Relaxed structures from a DFT study of OH adsorbed on Mo(110) precovered with 15.2 O per nm²

They can include metastable forms and reference structures, such as a clean host or a free molecule. Learned potentials proposed many of the starting structures, and made any amorphous part.

A slab (HMo64O18), relaxed in rev-vdW-DF2 with the first 32 atoms held:
83
Lattice="10.9074 0 0 -3.6358 10.2836 0 0 0 22.5" pbc="T T F"
Mo 0 0 6
Mo 2.727 0 6
Mo 5.454 0 6
Mo 8.181 0 6
Mo -0.909 2.571 6
Mo 1.818 2.571 6
Mo 4.545 2.571 6
Mo 7.272 2.571 6
Mo -1.818 5.142 6
Mo 0.909 5.142 6
Mo 3.636 5.142 6
Mo 6.363 5.142 6
Mo -2.727 7.713 6
Mo 0 7.713 6
Mo 2.727 7.713 6
Mo 5.454 7.713 6
Mo 0.909 1.285 8.226
Mo 3.636 1.285 8.226
Mo 6.363 1.285 8.226
Mo 9.089 1.285 8.226
Mo 0 3.856 8.226
Mo 2.727 3.856 8.226
Mo 5.454 3.856 8.226
Mo 8.181 3.856 8.226
Mo -0.909 6.427 8.226
Mo 1.818 6.427 8.226
Mo 4.545 6.427 8.226
Mo 7.272 6.427 8.226
Mo -1.818 8.998 8.226
Mo 0.909 8.998 8.226
Mo 3.636 8.998 8.226
Mo 6.363 8.998 8.226
Mo 5.423 0.052 10.436
Mo 4.536 2.63 10.433
Mo 0.955 5.111 10.404
Mo 2.689 7.757 10.447
Mo 2.688 0.045 10.47
Mo 1.777 2.582 10.483
Mo 7.257 2.585 10.46
Mo 9.982 2.566 10.486
Mo 6.376 5.141 10.468
Mo 3.611 5.188 10.452
Mo 5.431 7.704 10.46
Mo 8.137 7.732 10.498
Mo -0.084 7.784 10.474
Mo -3.631 10.281 10.511
Mo 4.53 10.27 10.451
Mo -1.809 5.169 10.563
O -0.214 6.125 11.785
Mo 3.592 1.613 12.65
Mo 1.641 6.752 12.629
Mo 0.769 9.327 12.627
Mo 8.972 1.159 12.666
Mo 6.275 1.366 12.693
Mo 5.326 3.953 12.713
Mo 2.56 4.066 12.66
Mo 4.381 6.485 12.705
Mo 6.237 8.861 12.688
Mo 3.489 9.073 12.697
Mo -0.173 3.5 12.821
Mo 8.093 3.761 12.791
Mo 7.168 6.293 12.758
Mo -1.78 8.469 12.918
Mo 1.104 0.9 13.01
O 1.034 4.993 13.69
O 0.046 7.745 13.731
O -0.821 10.223 13.694
Mo -0.913 5.88 13.834
O -0.401 1.835 13.851
O 7.696 2.09 13.911
O 4.993 2.335 13.912
O 2.194 2.425 13.854
O 3.969 4.879 13.886
O 5.816 7.258 13.891
O 3.02 7.42 13.876
O -3.179 9.513 13.879
O 4.969 9.826 13.887
O 2.194 10.046 13.888
O 6.745 4.686 13.965
O -2.467 7.05 14.191
O 9.409 4.065 14.305
O -0.57 5.974 15.697
H -0.645 6.869 16.082

A slab (HMo64O18), relaxed in rev-vdW-DF2 with the first 32 atoms held:
83
Lattice="10.9074 0 0 -3.6358 10.2836 0 0 0 22.5" pbc="T T F"
Mo 0 0 6
Mo 2.727 0 6
Mo 5.454 0 6
Mo 8.181 0 6
Mo -0.909 2.571 6
Mo 1.818 2.571 6
Mo 4.545 2.571 6
Mo 7.272 2.571 6
Mo -1.818 5.142 6
Mo 0.909 5.142 6
Mo 3.636 5.142 6
Mo 6.363 5.142 6
Mo -2.727 7.713 6
Mo 0 7.713 6
Mo 2.727 7.713 6
Mo 5.454 7.713 6
Mo 0.909 1.285 8.226
Mo 3.636 1.285 8.226
Mo 6.363 1.285 8.226
Mo 9.089 1.285 8.226
Mo 0 3.856 8.226
Mo 2.727 3.856 8.226
Mo 5.454 3.856 8.226
Mo 8.181 3.856 8.226
Mo -0.909 6.427 8.226
Mo 1.818 6.427 8.226
Mo 4.545 6.427 8.226
Mo 7.272 6.427 8.226
Mo -1.818 8.998 8.226
Mo 0.909 8.998 8.226
Mo 3.636 8.998 8.226
Mo 6.363 8.998 8.226
Mo -0.839 2.541 10.399
Mo 3.626 5.144 10.444
Mo 0.877 5.195 10.447
Mo -0.041 7.758 10.437
Mo 7.267 10.281 10.43
Mo 2.71 0.042 10.457
Mo 5.427 0.012 10.455
Mo 8.128 0.002 10.48
Mo 1.807 2.614 10.464
Mo 4.56 2.576 10.472
Mo 7.267 2.593 10.525
Mo 6.325 5.149 10.498
Mo 9.009 5.225 10.466
Mo 2.697 7.708 10.457
Mo 5.445 7.699 10.498
Mo 8.157 7.712 10.487
O 8.928 3.586 11.734
O 7.029 10.222 12.439
Mo -0.163 4.217 12.641
Mo 3.511 1.42 12.708
Mo 2.579 4 12.691
Mo 4.39 6.289 12.698
Mo 1.639 6.53 12.713
Mo -1.113 6.83 12.665
Mo 3.509 8.873 12.681
Mo 0.767 9.082 12.68
Mo 6.271 1.182 12.78
Mo 0.819 1.667 12.816
Mo 5.393 3.75 12.8
Mo 6.376 8.319 12.82
Mo 8.884 0.898 12.907
Mo -1.956 9.414 12.858
Mo 7.325 5.827 13.009
Mo 8.134 3.318 13.585
O -0.875 2.498 13.797
O -1.772 5.138 13.785
O -2.667 7.692 13.787
O 2.234 2.445 13.943
O 4.011 4.69 13.913
O 1.203 4.891 13.894
O 3.126 7.258 13.902
O 0.355 7.499 13.916
O 5.098 9.477 13.91
O 2.217 9.81 13.893
O -0.422 10.059 13.941
O 4.93 2.118 13.951
O 5.878 6.803 13.967
O 7.582 1.578 14.301
O 6.667 4.33 14.328
O 0.819 0.254 14.436
H 1.494 0.466 15.113

A slab (Mo64O17), relaxed in rev-vdW-DF2 with the first 32 atoms held:
81
Lattice="10.9074 0 0 -3.6358 10.2836 0 0 0 22.5" pbc="T T F"
Mo 0 0 6
Mo 2.727 0 6
Mo 5.454 0 6
Mo 8.181 0 6
Mo -0.909 2.571 6
Mo 1.818 2.571 6
Mo 4.545 2.571 6
Mo 7.272 2.571 6
Mo -1.818 5.142 6
Mo 0.909 5.142 6
Mo 3.636 5.142 6
Mo 6.363 5.142 6
Mo -2.727 7.713 6
Mo 0 7.713 6
Mo 2.727 7.713 6
Mo 5.454 7.713 6
Mo 0.909 1.285 8.226
Mo 3.636 1.285 8.226
Mo 6.363 1.285 8.226
Mo 9.089 1.285 8.226
Mo 0 3.856 8.226
Mo 2.727 3.856 8.226
Mo 5.454 3.856 8.226
Mo 8.181 3.856 8.226
Mo -0.909 6.427 8.226
Mo 1.818 6.427 8.226
Mo 4.545 6.427 8.226
Mo 7.272 6.427 8.226
Mo -1.818 8.998 8.226
Mo 0.909 8.998 8.226
Mo 3.636 8.998 8.226
Mo 6.363 8.998 8.226
Mo 4.523 2.628 10.443
Mo 0.981 5.123 10.371
Mo 3.632 5.189 10.437
Mo 2.696 7.768 10.441
Mo 2.671 0.056 10.463
Mo 5.41 0.065 10.451
Mo 1.769 2.599 10.463
Mo 7.261 2.576 10.474
Mo 10.001 2.559 10.533
Mo 6.384 5.133 10.473
Mo 5.434 7.698 10.46
Mo 8.135 7.726 10.485
Mo -0.087 7.835 10.455
Mo 4.52 10.272 10.455
Mo 7.265 10.267 10.515
Mo -1.802 5.144 10.566
O -0.163 6.177 11.687
Mo 3.49 1.624 12.636
Mo 2.567 4.154 12.619
Mo 1.657 6.783 12.606
Mo 0.718 9.335 12.639
Mo 8.931 1.129 12.694
Mo 6.213 1.366 12.713
Mo 5.326 3.95 12.724
Mo 4.372 6.5 12.699
Mo 6.217 8.831 12.696
Mo 3.459 9.081 12.7
Mo 8.086 3.719 12.797
Mo 7.193 6.295 12.788
Mo 0 3.338 12.948
Mo 1.015 0.775 12.972
Mo -1.786 8.393 12.967
Mo -0.962 5.838 13.505
O 1.915 2.487 13.739
O 0.954 5.022 13.698
O -0.867 10.227 13.707
O 0.013 7.66 13.752
O -0.464 1.682 13.933
O 7.657 2.076 13.929
O 4.903 2.34 13.903
O 3.97 4.892 13.888
O 5.816 7.225 13.903
O 3.012 7.428 13.881
O -3.204 9.405 13.928
O 4.936 9.793 13.9
O 2.148 10.043 13.898
O 6.75 4.668 13.964
O -1.433 4.122 14.274
O -2.394 6.894 14.277
